Relaxed crystal structures

BaIrIn6 (P4/mmm), relaxed in r2SCAN:
{"group": "P4/mmm", "cell": {"a": 4.713, "c": 9.451}, "sites": [["Ba", "1a", 0, 0, 0], ["Ir", "1b", 0, 0, 0.5], ["In", "2h", 0.5, 0.5, 0.1493], ["In", "4i", 0, 0.5, 0.3424]]}

Ba3IrTe5 (P63/mcm), relaxed in r2SCAN:
{"group": "P6_3/mcm", "cell": {"a": 10.075, "c": 7.062}, "sites": [["Ba", "6g", 0.6164, 0, 0.25], ["Ir", "2b", 0, 0, 0], ["Te", "6g", 0.208, 0, 0.25], ["Te", "4d", "1/3", "2/3", 0]]}

BaIrTe2 (P4/nmm), relaxed in r2SCAN:
{"group": "P4/nmm", "origin": 2, "cell": {"a": 4.878, "c": 10.243}, "sites": [["Ba", "2c", 0.25, 0.25, 0.2163], ["Ir", "2c", 0.25, 0.25, 0.6018], ["Te", "2c", 0.25, 0.25, 0.8607], ["Te", "2b", 0.75, 0.25, 0.5]]}

BaZr2IrTe6 (C2/m), relaxed in r2SCAN:
{"group": "C2/m", "cell": {"a": 6.837, "b": 12.219, "c": 8.588, "beta": 105.94}, "sites": [["Ba", "2d", 0, 0.5, 0.5], ["Ir", "2a", 0, 0, 0], ["Zr", "4g", 0, 0.3556, 0], ["Te", "4i", 0.7792, 0, 0.2207], ["Te", "8j", 0.2119, 0.1638, 0.1916]]}

BaCoIrAs2 (P4/nmm), relaxed in r2SCAN:
{"group": "P4/nmm", "origin": 2, "cell": {"a": 4.042, "c": 12.628}, "sites": [["Ba", "2c", 0.25, 0.25, 0.2383], ["Co", "2a", 0.75, 0.25, 0], ["Ir", "2b", 0.75, 0.25, 0.5], ["As", "2c", 0.25, 0.25, 0.9099], ["As", "2c", 0.25, 0.25, 0.6101]]}

BaIrSn3 (I4mm), relaxed in r2SCAN:
{"group": "I4mm", "cell": {"a": 4.893, "c": 11.142}, "sites": [["Ba", "2a", 0, 0, 0], ["Ir", "2a", 0, 0, 0.6563], ["Sn", "2a", 0, 0, 0.4246], ["Sn", "4b", 0, 0.5, 0.2505]]}

BaIrSn2Ge (I4mm), relaxed in r2SCAN:
{"group": "I4mm", "cell": {"a": 4.783, "c": 10.879}, "sites": [["Ba", "2a", 0, 0, 0], ["Ir", "2a", 0, 0, 0.6483], ["Ge", "2a", 0, 0, 0.4287], ["Sn", "4b", 0, 0.5, 0.2559]]}

BaIrGe3 (P4/nmm), relaxed in r2SCAN:
{"group": "P4/nmm", "origin": 2, "cell": {"a": 4.581, "c": 10.242}, "sites": [["Ba", "2c", 0.25, 0.25, 0.2561], ["Ir", "2c", 0.25, 0.25, 0.6118], ["Ge", "2c", 0.25, 0.25, 0.8493], ["Ge", "2a", 0.75, 0.25, 0], ["Ge", "2b", 0.75, 0.25, 0.5]]}

BaIrGe3 (Cmmm), relaxed in r2SCAN:
{"group": "Cmmm", "cell": {"a": 4.459, "b": 22.313, "c": 4.589}, "sites": [["Ba", "4j", 0, 0.3311, 0.5], ["Ir", "4i", 0, 0.1029, 0], ["Ge", "4i", 0, 0.2142, 0], ["Ge", "4i", 0, 0.4447, 0], ["Ge", "4j", 0, 0.0549, 0.5]]}

BaIrGe3 (Cmcm), relaxed in r2SCAN:
{"group": "Cmcm", "cell": {"a": 6.601, "b": 10.066, "c": 6.568}, "sites": [["Ba", "4c", 0, 0.2333, 0.25], ["Ir", "4c", 0, 0.617, 0.25], ["Ge", "4c", 0, 0.8606, 0.25], ["Ge", "8e", 0.2821, 0, 0]]}
